Relaxed structures from a DFT study of an O vacancy near the interface of SiO2 on Si0.75Ge0.25(001) strained to Si

They can include metastable forms and reference structures, such as a clean host or a free molecule. Learned potentials proposed many of the starting structures, and made any amorphous part.

A reaction's end (Ge20H7O68Si113, charge +1), relaxed in r2SCAN:
208
Lattice="10.8886 0 0 0 10.8886 0 0.5327 0.1803 30.2467" pbc="T T T"
O 8.333 2.717 0.246
O 2.819 8.205 0.151
Si 4.409 4.121 0.632
Si 1.661 7.109 0.589
Si 3.94 9.326 0.624
Si 1.286 1.287 0.707
Si 9.146 9.109 0.742
Si 7.256 1.573 0.757
Si 9.448 3.787 0.83
Si 7.456 7.385 0.753
Si 2.817 5.423 1.84
Si 5.585 8.211 1.937
Si 2.832 0.048 1.965
Si 5.688 2.776 2.049
Si 8.325 5.532 1.96
Si 0.1 8.21 1.961
Si 8.297 10.857 2.09
Si 0.053 2.617 2.173
Si 4.219 1.412 3.318
Si 1.505 4.081 3.312
Si 4.207 6.784 3.251
Si 1.474 9.562 3.336
Si 7.004 4.159 3.39
Si 9.704 6.814 3.369
Si 6.856 9.559 3.401
Si 9.617 1.286 3.512
Si 2.874 8.181 4.645
Si 2.88 2.77 4.702
Ge 5.537 5.455 4.735
Si 8.3 8.196 4.702
Ge 5.511 0.03 4.781
Si 8.315 2.765 4.772
Ge 0.143 5.419 4.752
Ge 0.128 10.829 4.833
Ge 1.522 1.405 6.141
Si 4.194 4.088 6.148
Ge 1.538 6.843 6.12
Ge 6.947 6.849 6.135
Si 4.157 9.509 6.131
Ge 6.933 1.419 6.167
Si 9.665 4.069 6.171
Si 9.613 9.486 6.182
Si 11.017 2.734 7.549
Si 5.55 2.766 7.54
Si 8.305 5.439 7.512
Si 2.87 5.455 7.531
Si 5.547 8.203 7.518
Si 11.006 8.162 7.522
Si 2.846 10.882 7.522
Si 8.294 10.895 7.536
Si 4.186 1.389 8.862
Si 9.639 1.379 8.907
Si 1.514 4.078 8.885
Si 6.95 4.093 8.889
Si 4.205 6.84 8.898
Si 9.652 6.801 8.872
Si 1.479 9.523 8.877
Si 6.918 9.544 8.886
Si 8.297 8.173 10.213
Si 2.881 2.744 10.262
Si 8.298 2.755 10.283
Ge 5.572 5.447 10.278
Ge 11.002 5.413 10.262
Si 2.853 8.211 10.264
Ge 5.527 10.92 10.261
Ge 10.994 10.866 10.285
Si 9.594 9.486 11.64
Ge 1.531 1.375 11.672
Ge 6.892 1.424 11.698
Si 4.219 4.075 11.68
Si 9.654 4.071 11.694
Ge 1.511 6.807 11.661
Ge 6.973 6.842 11.686
Si 4.168 9.577 11.673
Si 11.028 2.716 13.035
Si 2.909 5.44 13.049
Si 10.939 8.117 13.001
Si 5.562 8.254 12.99
Si 8.224 10.834 12.987
Si 8.329 5.439 13.087
Si 2.86 10.909 13.13
Si 5.529 2.791 13.155
Si 9.604 1.297 14.256
Si 4.262 6.895 14.35
Si 1.412 9.448 14.318
Si 1.544 4.067 14.378
Si 6.879 9.541 14.432
Si 6.977 4.13 14.497
Si 9.629 6.826 14.481
Si 4.189 1.419 14.559
Si 10.911 10.781 15.598
Si 8.364 2.649 15.713
Si 2.833 8.185 15.693
Ge 11.043 5.383 15.782
Ge 5.822 5.824 15.822
Si 8.28 8.244 15.81
Si 2.969 2.955 15.924
Ge 5.583 10.928 15.918
O 1.082 0.936 16.303
Si 4.347 4.495 16.942
Si 10.05 3.621 17.007
Si 1.716 6.63 17.029
Si 3.959 9.632 17.114
Si 9.445 9.768 17.106
Si 7.308 1.156 17.18
H 2.987 5.588 17.37
Si 0.798 2.029 17.471
O 2.294 2.693 17.452
Ge 6.965 7.215 17.531
O 8.385 10.903 17.675
H 3.006 10.543 17.806
O 5.017 3.957 18.308
H 9.63 4.024 18.358
O 1.135 7.164 18.448
O 10.049 8.949 18.396
O 6.812 2.016 18.477
Si 5.337 8.58 18.629
O 11.21 1.213 18.778
Si 6.321 3.413 19.127
O 7.529 4.497 19.147
O 9.606 6.418 19.198
Si 10.658 7.663 19.185
Si 8.022 6.039 19.407
O 5.943 9.864 19.466
O 4.73 7.536 19.748
Si 10.918 1.243 20.372
O 5.801 3.156 20.608
O 9.327 1.172 20.718
O 11.079 8.144 20.662
O 0.653 2.623 20.898
O 4.658 0.807 21.007
O 7.765 6.339 20.986
Si 5.642 10.419 20.969
O 0.71 10.786 20.982
O 3.234 2.967 21.25
Si 4.55 7.673 21.369
Si 4.697 2.357 21.48
O 1.585 4.98 21.631
Si 10.949 9.444 21.627
O 7.042 10.89 21.59
O 3.028 7.271 21.718
Si 1.762 3.361 21.809
O 4.921 9.204 21.771
O 9.362 9.703 21.85
Si 8.601 0.246 21.853
O 5.519 6.67 22.168
Si 7.012 6.117 22.419
Si 2.327 6.079 22.563
O 6.989 4.554 22.857
O 5.209 2.535 23.002
O 0.796 9.166 23.023
O 8.761 0.956 23.283
O 1.492 2.84 23.307
O 3.478 5.252 23.343
O 7.675 6.978 23.615
O 1.34 6.696 23.672
Si 6.212 3.506 23.836
H 1.939 3.243 24.06
Si 0.654 8.061 24.197
O 10.001 7.745 24.455
Si 8.102 1.207 24.733
O 7.221 2.564 24.667
O 5.348 4.373 24.894
Si 3.923 5.126 24.886
Si 8.573 7.225 24.943
O 7.192 10.804 25.14
O 2.75 4.209 25.538
O 1.328 8.606 25.538
O 4.045 6.584 25.555
O 8.722 5.818 25.744
O 9.327 1.439 25.759
O 7.961 8.375 25.913
O 5.441 8.837 25.942
H 2.807 10.597 26.055
Si 6.884 9.565 26.152
O 0.757 2.705 26.388
Si 4.542 7.675 26.649
Si 2.135 9.445 26.664
Si 2.034 3.581 26.846
Si 10.158 2.248 26.878
O 9.352 3.62 27.218
Si 8.967 5.199 27.223
O 3.247 8.416 27.282
O 3.115 2.632 27.578
O 6.926 10.199 27.648
O 5.283 4.173 27.651
O 1.632 4.806 27.809
O 5.4 6.852 27.761
O 1.098 9.979 27.788
O 10.181 6.044 27.919
O 5.374 1.466 27.966
O 10.354 1.21 28.114
O 7.601 5.377 28.06
Si 4.568 2.837 28.25
Si 6.018 5.464 28.33
Si 6.155 0.252 28.716
Si 0.581 5.553 28.779
Si 11.023 10.785 28.805
O 9.913 9.762 29.411
O 1.379 6.759 29.503
O 5.104 10.215 29.533
H 7.703 7.333 29.566
O 7.224 0.952 29.699
O 4.421 3.13 29.839
O 10.922 4.477 29.847
O 5.763 5.383 29.937
H 2.343 2.412 29.965
O 0.956 0.351 30.118

A reaction's end (Ge20H7O68Si113, charge +1), relaxed in r2SCAN:
208
Lattice="10.8886 0 0 0 10.8886 0 0.5327 0.1803 30.2467" pbc="T T T"
O 8.332 2.715 0.244
O 2.819 8.202 0.151
Si 4.408 4.115 0.634
Si 1.662 7.105 0.589
Si 3.94 9.324 0.627
Si 1.289 1.284 0.705
Si 9.149 9.109 0.747
Si 7.256 1.57 0.755
Si 9.449 3.785 0.827
Si 7.459 7.383 0.758
Si 2.819 5.421 1.842
Si 5.588 8.211 1.939
Si 2.834 0.047 1.969
Si 8.331 5.531 1.964
Si 0.104 8.209 1.964
Si 5.691 2.775 2.051
Si 8.298 10.858 2.091
Si 0.054 2.615 2.171
Si 4.223 1.413 3.323
Si 1.507 4.079 3.313
Si 4.21 6.783 3.254
Si 1.478 9.562 3.341
Si 7.007 4.159 3.394
Si 9.708 6.814 3.374
Si 6.859 9.56 3.404
Si 9.619 1.288 3.514
Si 2.885 2.773 4.707
Ge 5.541 5.458 4.739
Si 2.881 8.182 4.651
Si 8.306 8.2 4.706
Ge 5.518 0.033 4.786
Si 8.321 2.767 4.777
Ge 0.15 5.42 4.756
Ge 0.132 10.833 4.837
Ge 1.528 1.408 6.147
Ge 1.546 6.843 6.127
Ge 6.953 6.853 6.14
Si 4.165 9.512 6.137
Ge 6.94 1.421 6.173
Si 4.198 4.093 6.155
Si 9.672 4.072 6.177
Si 9.618 9.491 6.188
Si 5.558 2.772 7.544
Si 8.313 5.446 7.516
Si 2.879 5.462 7.545
Si 5.556 8.209 7.526
Si 11.015 8.166 7.525
Si 2.854 10.886 7.527
Si 8.303 10.901 7.546
Si 0.139 2.742 7.557
Si 4.194 1.396 8.865
Si 9.65 1.388 8.916
Si 1.522 4.085 8.902
Si 6.958 4.101 8.893
Si 9.662 6.808 8.878
Si 4.218 6.851 8.912
Si 1.489 9.525 8.883
Si 6.927 9.549 8.897
Si 8.311 8.178 10.222
Si 2.895 2.75 10.272
Si 8.312 2.771 10.286
Ge 11.009 5.426 10.277
Ge 5.588 5.457 10.29
Si 2.863 8.222 10.28
Ge 5.533 10.931 10.266
Ge 11.007 10.87 10.29
Si 9.611 9.492 11.648
Ge 1.548 1.373 11.678
Ge 6.906 1.438 11.692
Si 4.231 4.086 11.691
Si 9.655 4.091 11.711
Ge 1.52 6.817 11.68
Ge 6.996 6.844 11.701
Si 4.176 9.596 11.689
Si 11.035 2.717 13.023
Si 10.957 8.14 13.026
Si 5.573 8.257 12.983
Si 8.233 10.847 12.978
Si 2.924 5.449 13.067
Si 8.345 5.456 13.132
Si 5.567 2.817 13.156
Si 2.868 10.923 13.162
Si 9.616 1.307 14.246
Si 1.523 4.069 14.382
Si 4.281 6.912 14.355
Si 1.441 9.444 14.367
Si 6.891 9.55 14.412
Si 6.982 4.151 14.542
Si 9.668 6.842 14.521
Si 4.233 1.447 14.563
Si 10.922 10.809 15.596
Si 8.396 2.659 15.72
Si 2.828 8.132 15.736
Ge 11.137 5.441 15.828
Si 8.294 8.28 15.804
Si 3.091 3.092 15.858
Ge 5.76 5.789 15.863
Ge 5.603 10.924 15.907
O 1.076 1.017 16.289
Si 10.061 3.693 17.016
Si 4.04 4.846 17.101
Si 3.965 9.633 17.095
Si 9.454 9.8 17.118
Si 7.3 1.18 17.165
Si 1.971 6.446 17.152
Si 0.71 2.023 17.49
Ge 6.948 7.251 17.49
O 2.355 2.545 17.56
O 8.389 10.941 17.712
H 3.012 10.559 17.772
O 6.649 2.11 18.349
O 10.129 8.923 18.338
H 2.807 2.884 18.351
H 9.624 4.021 18.385
O 4.777 4.072 18.39
O 1.202 7.05 18.486
Si 5.341 8.603 18.619
O 11.159 1.19 18.786
Si 6.175 3.5 19.044
O 7.409 4.56 19.035
O 9.593 6.411 19.137
Si 10.706 7.612 19.13
Si 7.995 6.069 19.346
O 5.961 9.87 19.476
O 4.732 7.549 19.732
Si 10.88 1.22 20.389
O 5.784 3.167 20.558
O 11.072 8.11 20.623
O 9.295 1.165 20.741
O 0.645 2.601 20.885
O 7.767 6.316 20.944
O 4.647 0.814 20.98
Si 5.626 10.42 20.972
O 0.678 10.761 20.97
O 3.215 2.962 21.138
Si 4.687 2.37 21.432
Si 4.545 7.673 21.351
O 1.575 4.955 21.641
Si 10.918 9.4 21.589
O 7.011 10.892 21.631
O 3.029 7.244 21.698
Si 1.767 3.338 21.788
O 4.884 9.21 21.761
O 9.327 9.661 21.798
Si 8.581 0.21 21.863
O 5.532 6.688 22.15
Si 7.022 6.114 22.384
Si 2.328 6.064 22.559
O 6.977 4.553 22.827
O 5.164 2.567 22.959
O 0.759 9.138 22.992
O 8.79 0.883 23.304
O 1.57 2.772 23.277
O 3.483 5.239 23.334
O 7.706 6.961 23.58
O 1.346 6.688 23.667
Si 6.198 3.504 23.8
H 1.989 3.195 24.037
Si 0.654 8.054 24.186
O 10.011 7.729 24.485
O 7.208 2.536 24.596
Si 8.093 1.187 24.728
O 5.351 4.357 24.882
Si 3.925 5.109 24.881
Si 8.569 7.211 24.933
O 7.17 10.799 25.146
O 2.75 4.189 25.526
O 1.353 8.632 25.5
O 4.042 6.565 25.553
O 8.704 5.807 25.741
O 9.3 1.448 25.765
O 7.939 8.362 25.89
O 5.422 8.829 25.944
H 2.828 10.602 26.085
Si 6.867 9.553 26.151
O 0.749 2.7 26.381
Si 4.53 7.66 26.649
Si 2.136 9.444 26.66
Si 2.028 3.574 26.841
Si 10.149 2.246 26.88
O 9.351 3.62 27.223
Si 8.962 5.199 27.224
O 3.231 8.395 27.279
O 3.108 2.63 27.579
O 5.279 4.166 27.648
O 6.918 10.185 27.648
O 1.624 4.806 27.794
O 5.392 6.844 27.76
O 1.081 9.966 27.772
O 10.177 6.047 27.912
O 5.37 1.46 27.963
O 10.351 1.204 28.11
O 7.597 5.375 28.062
Si 4.564 2.831 28.249
Si 6.014 5.457 28.33
Si 6.152 0.246 28.715
Si 0.578 5.552 28.773
Si 11.023 10.78 28.801
O 9.914 9.762 29.415
O 1.38 6.752 29.502
O 5.1 10.214 29.535
H 7.709 7.33 29.57
O 7.223 0.949 29.695
O 4.424 3.124 29.839
O 10.917 4.474 29.837
O 5.76 5.378 29.936
H 2.345 2.417 29.971
O 0.972 0.348 30.102

A reaction's end (Ge20H7O68Si113, charge +1), relaxed in HSE06:
208
Lattice="10.8886 0 0 0 10.8886 0 0.5327 0.1803 30.2467" pbc="T T T"
O 2.826 8.196 0.178
O 8.329 2.717 0.275
Si 4.416 4.127 0.642
Si 1.669 7.101 0.609
Si 3.944 9.319 0.646
Si 1.291 1.276 0.719
Si 7.255 1.57 0.773
Si 7.467 7.383 0.782
Si 9.157 9.111 0.76
Si 9.447 3.783 0.852
Si 2.829 5.423 1.857
Si 2.827 0.034 1.983
Si 8.328 5.527 1.984
Si 0.105 8.203 1.975
Si 5.591 8.206 1.953
Si 5.685 2.772 2.058
Si 8.298 10.854 2.102
Si 0.057 2.608 2.183
Si 4.216 1.408 3.325
Si 1.512 4.074 3.317
Si 4.212 6.783 3.266
Si 7.003 4.153 3.401
Si 9.707 6.811 3.381
Si 1.475 9.551 3.352
Si 6.86 9.555 3.41
Si 9.619 1.283 3.522
Si 2.882 2.766 4.708
Ge 5.538 5.45 4.745
Si 2.878 8.176 4.656
Si 8.304 8.194 4.708
Si 8.316 2.761 4.778
Ge 0.148 5.412 4.756
Ge 0.127 10.823 4.841
Ge 5.511 10.916 4.785
Ge 1.523 1.402 6.146
Ge 1.541 6.837 6.126
Ge 6.949 6.846 6.141
Si 4.158 9.506 6.137
Ge 6.933 1.415 6.17
Si 4.193 4.083 6.154
Si 9.666 4.064 6.174
Si 9.611 9.481 6.189
Si 5.55 2.763 7.541
Si 2.871 5.45 7.535
Si 8.308 5.435 7.512
Si 5.547 8.201 7.521
Si 11.006 8.157 7.522
Si 2.848 10.878 7.523
Si 8.294 10.891 7.539
Si 11.015 2.731 7.55
Si 4.186 1.387 8.859
Si 9.636 1.377 8.905
Si 1.514 4.074 8.884
Si 6.952 4.088 8.885
Si 4.204 6.838 8.896
Si 9.651 6.799 8.869
Si 1.478 9.519 8.872
Si 6.919 9.541 8.885
Si 8.297 8.169 10.206
Si 2.88 2.741 10.254
Si 8.296 2.752 10.278
Ge 5.572 5.444 10.271
Ge 11.002 5.412 10.258
Si 2.851 8.209 10.258
Ge 5.527 10.919 10.257
Ge 10.993 10.862 10.277
Si 9.593 9.482 11.632
Ge 1.531 1.37 11.662
Ge 6.891 1.423 11.697
Si 4.217 4.071 11.669
Si 9.65 4.07 11.685
Ge 1.509 6.807 11.657
Ge 6.971 6.84 11.678
Si 4.162 9.576 11.664
Si 11.024 2.714 13.017
Si 2.911 5.436 13.035
Si 10.936 8.121 12.995
Si 5.556 8.252 12.976
Si 8.225 10.827 12.978
Si 5.521 2.79 13.147
Si 8.325 5.436 13.075
Si 2.857 10.905 13.12
Si 9.607 1.295 14.239
Si 4.257 6.894 14.334
Si 1.412 9.449 14.312
Si 1.54 4.064 14.354
Si 6.872 9.537 14.415
Si 4.181 1.415 14.547
Si 6.97 4.13 14.482
Si 9.621 6.826 14.465
Si 10.907 10.785 15.586
Si 8.359 2.646 15.684
Ge 11.041 5.382 15.748
Si 2.833 8.181 15.679
Ge 5.821 5.831 15.804
Si 8.264 8.238 15.792
Si 2.95 2.948 15.903
Ge 5.578 10.922 15.902
O 1.067 0.927 16.317
Si 4.343 4.485 16.909
Si 10.041 3.625 16.971
Si 1.716 6.619 17.007
Si 3.96 9.623 17.104
Si 9.432 9.763 17.074
Si 7.306 1.156 17.154
O 2.278 2.704 17.428
H 2.97 5.583 17.358
Si 0.784 2.041 17.462
Ge 6.958 7.214 17.527
O 8.38 10.902 17.643
H 3.005 10.535 17.787
O 5.018 3.957 18.272
H 9.608 4.047 18.311
O 10.044 8.933 18.349
O 6.811 2.025 18.443
O 1.123 7.147 18.42
Si 5.33 8.58 18.63
O 11.195 1.264 18.788
Si 6.314 3.413 19.101
O 7.521 4.498 19.136
O 9.599 6.422 19.192
Si 10.653 7.662 19.156
Si 8.02 6.034 19.403
O 5.928 9.866 19.461
O 4.735 7.541 19.755
Si 10.91 1.267 20.38
O 5.78 3.154 20.575
O 11.082 8.166 20.62
O 9.323 1.193 20.735
O 0.645 2.636 20.924
O 4.653 0.809 21.001
O 7.766 6.325 20.981
Si 5.636 10.423 20.963
O 0.702 10.802 20.963
O 3.226 2.966 21.252
Si 4.56 7.681 21.373
Si 4.69 2.359 21.465
Si 10.943 9.455 21.594
O 7.04 10.891 21.573
O 1.589 4.984 21.655
O 3.044 7.265 21.722
Si 8.596 0.245 21.847
Si 1.763 3.366 21.825
O 4.916 9.213 21.769
O 9.357 9.707 21.814
O 5.542 6.699 22.178
Si 7.027 6.122 22.422
Si 2.333 6.089 22.576
O 6.977 4.563 22.863
O 5.214 2.539 22.978
O 0.782 9.172 22.991
O 8.751 0.922 23.291
O 1.506 2.84 23.321
O 3.478 5.266 23.362
O 7.717 6.968 23.61
O 1.345 6.722 23.67
Si 6.205 3.503 23.827
H 1.941 3.248 24.074
Si 0.662 8.091 24.185
O 10.018 7.774 24.482
O 7.217 2.558 24.645
Si 8.097 1.204 24.735
O 5.334 4.346 24.895
Si 3.923 5.12 24.9
Si 8.591 7.237 24.949
O 7.185 10.814 25.167
O 1.359 8.665 25.499
O 2.742 4.216 25.552
O 4.065 6.571 25.571
O 9.324 1.458 25.749
O 8.747 5.838 25.759
O 7.956 8.384 25.905
O 5.441 8.833 25.965
H 2.838 10.623 26.107
Si 6.88 9.568 26.167
O 0.761 2.701 26.402
Si 4.542 7.668 26.664
Si 2.144 9.459 26.668
Si 10.156 2.249 26.877
Si 2.033 3.581 26.859
O 9.36 3.626 27.218
Si 8.977 5.205 27.233
O 3.238 8.405 27.276
O 3.122 2.642 27.587
O 5.3 4.165 27.666
O 6.915 10.198 27.664
O 1.622 4.795 27.827
O 5.392 6.845 27.779
O 1.088 9.969 27.783
O 10.184 6.04 27.945
O 5.367 1.464 27.998
O 10.344 1.195 28.099
O 7.604 5.385 28.056
Si 4.571 2.841 28.265
Si 6.025 5.461 28.34
Si 6.153 0.25 28.738
Si 0.582 5.544 28.803
Si 11.023 10.782 28.802
O 9.925 9.762 29.431
O 1.39 6.738 29.529
H 7.722 7.321 29.596
O 5.111 10.214 29.563
O 7.223 0.952 29.716
O 4.413 3.149 29.848
O 10.918 4.477 29.872
O 5.779 5.377 29.946
H 2.38 2.406 30.003
O 0.965 0.366 30.099

A reaction's end (Ge20H7O68Si113, charge +1), relaxed in HSE06:
208
Lattice="10.8886 0 0 0 10.8886 0 0.5327 0.1803 30.2467" pbc="T T T"
O 2.828 8.194 0.177
O 8.33 2.717 0.273
Si 4.418 4.123 0.642
Si 1.671 7.098 0.608
Si 3.946 9.317 0.648
Si 1.295 1.275 0.717
Si 7.257 1.568 0.772
Si 9.449 3.783 0.85
Si 7.472 7.383 0.786
Si 9.162 9.111 0.764
Si 2.832 5.423 1.859
Si 2.83 0.034 1.986
Si 8.334 5.527 1.988
Si 0.11 8.203 1.978
Si 5.595 8.207 1.956
Si 5.69 2.772 2.06
Si 8.302 10.856 2.104
Si 0.06 2.608 2.18
Si 4.22 1.409 3.329
Si 1.515 4.073 3.318
Si 4.216 6.783 3.269
Si 7.006 4.154 3.405
Si 9.712 6.813 3.386
Si 1.48 9.552 3.357
Si 6.864 9.557 3.413
Si 9.622 1.286 3.524
Si 2.887 2.769 4.713
Ge 5.543 5.454 4.75
Si 2.884 8.178 4.662
Si 8.31 8.198 4.712
Ge 5.518 0.031 4.79
Si 8.323 2.765 4.783
Ge 0.156 5.415 4.761
Ge 0.132 10.828 4.845
Ge 1.549 6.838 6.133
Ge 6.955 6.851 6.146
Si 4.166 9.509 6.142
Ge 1.529 1.406 6.151
Ge 6.94 1.418 6.176
Si 4.197 4.089 6.161
Si 9.673 4.069 6.18
Si 9.617 9.487 6.195
Si 5.557 2.769 7.545
Si 8.316 5.442 7.517
Si 2.88 5.457 7.55
Si 5.555 8.208 7.528
Si 11.014 8.162 7.526
Si 2.855 10.882 7.529
Si 8.302 10.897 7.549
Si 0.137 2.739 7.558
Si 4.193 1.394 8.862
Si 9.648 1.386 8.913
Si 1.521 4.081 8.9
Si 6.958 4.097 8.889
Si 4.216 6.849 8.911
Si 9.66 6.806 8.875
Si 1.488 9.521 8.879
Si 6.927 9.546 8.896
Si 8.31 8.175 10.216
Si 2.894 2.747 10.265
Si 8.309 2.768 10.281
Ge 11.008 5.425 10.273
Ge 5.587 5.454 10.283
Si 2.86 8.22 10.275
Ge 5.532 10.929 10.263
Ge 11.005 10.867 10.282
Si 9.608 9.489 11.64
Ge 1.547 1.369 11.669
Ge 6.904 1.437 11.689
Si 4.228 4.082 11.681
Si 9.649 4.09 11.702
Ge 1.518 6.816 11.677
Ge 6.993 6.842 11.694
Si 4.17 9.595 11.681
Si 11.028 2.714 13.006
Si 10.952 8.142 13.018
Si 5.565 8.255 12.97
Si 8.231 10.839 12.969
Si 5.559 2.815 13.147
Si 2.924 5.443 13.056
Si 8.341 5.453 13.12
Si 2.865 10.919 13.153
Si 9.615 1.303 14.231
Si 4.276 6.909 14.342
Si 1.514 4.065 14.359
Si 1.438 9.444 14.358
Si 6.881 9.545 14.397
Si 4.225 1.446 14.549
Si 6.974 4.15 14.526
Si 9.658 6.843 14.505
Si 10.913 10.806 15.584
Si 8.388 2.655 15.691
Si 2.825 8.127 15.72
Si 3.074 3.091 15.838
Ge 11.133 5.442 15.798
Ge 5.759 5.793 15.848
Si 8.276 8.273 15.789
Ge 5.596 10.92 15.891
O 1.058 1 16.301
Si 10.049 3.697 16.979
Si 7.294 1.182 17.142
Si 4.029 4.846 17.073
Si 1.966 6.439 17.128
Si 3.962 9.625 17.081
Si 9.438 9.794 17.09
Si 0.696 2.033 17.476
O 2.339 2.564 17.521
Ge 6.939 7.248 17.486
O 8.383 10.942 17.682
H 3.007 10.551 17.75
O 6.644 2.121 18.315
H 2.81 2.878 18.308
H 9.603 4.036 18.341
O 10.118 8.908 18.297
O 4.765 4.069 18.359
O 1.186 7.037 18.456
Si 5.33 8.602 18.616
O 11.159 1.244 18.798
Si 6.16 3.5 19.022
O 7.392 4.561 19.028
O 9.585 6.412 19.13
Si 10.697 7.611 19.103
Si 7.991 6.063 19.344
O 5.941 9.871 19.469
O 4.728 7.554 19.734
Si 10.876 1.241 20.398
O 5.758 3.159 20.528
O 11.072 8.13 20.584
O 9.294 1.178 20.751
O 0.633 2.611 20.922
O 7.772 6.302 20.942
O 4.641 0.81 20.98
Si 5.621 10.419 20.965
O 0.673 10.772 20.952
O 3.204 2.952 21.156
Si 4.679 2.365 21.424
Si 4.552 7.676 21.353
Si 10.915 9.409 21.56
O 7.012 10.887 21.609
O 1.58 4.955 21.669
O 3.042 7.236 21.703
Si 1.765 3.339 21.814
O 4.884 9.213 21.76
O 9.327 9.666 21.771
Si 8.577 0.208 21.856
O 5.552 6.705 22.149
Si 7.034 6.116 22.385
Si 2.335 6.071 22.573
O 6.968 4.558 22.831
O 5.175 2.564 22.942
O 0.751 9.14 22.961
O 8.776 0.858 23.306
O 1.575 2.776 23.303
O 3.485 5.25 23.353
O 7.732 6.951 23.579
O 1.352 6.71 23.669
Si 6.195 3.499 23.793
H 1.98 3.207 24.061
Si 0.658 8.079 24.173
O 10.021 7.752 24.491
O 7.209 2.532 24.581
Si 8.092 1.186 24.728
O 5.34 4.331 24.882
Si 3.928 5.105 24.894
Si 8.584 7.222 24.934
O 7.169 10.809 25.172
O 2.744 4.201 25.542
O 1.364 8.68 25.469
O 4.07 6.556 25.564
O 9.306 1.467 25.749
O 8.732 5.827 25.752
O 7.94 8.373 25.881
O 5.428 8.827 25.967
H 2.848 10.619 26.115
Si 6.869 9.558 26.166
O 0.756 2.699 26.397
Si 4.533 7.656 26.661
Si 2.14 9.454 26.658
Si 10.15 2.248 26.876
Si 2.031 3.576 26.855
O 9.357 3.626 27.219
Si 8.973 5.204 27.229
O 3.221 8.386 27.264
O 3.121 2.64 27.586
O 5.302 4.16 27.662
O 6.913 10.186 27.664
O 1.621 4.795 27.818
O 5.384 6.838 27.778
O 1.077 9.96 27.768
O 10.185 6.04 27.933
O 5.367 1.458 27.995
O 10.341 1.19 28.092
O 7.603 5.388 28.055
Si 4.572 2.836 28.264
Si 6.023 5.457 28.339
Si 6.155 0.245 28.737
Si 0.581 5.544 28.796
Si 11.025 10.779 28.796
O 9.929 9.763 29.435
O 1.391 6.735 29.527
H 7.727 7.321 29.6
O 5.112 10.212 29.564
O 7.225 0.949 29.713
O 4.418 3.145 29.846
O 10.913 4.477 29.863
O 5.779 5.374 29.944
H 2.387 2.412 30.01
O 0.981 0.368 30.082
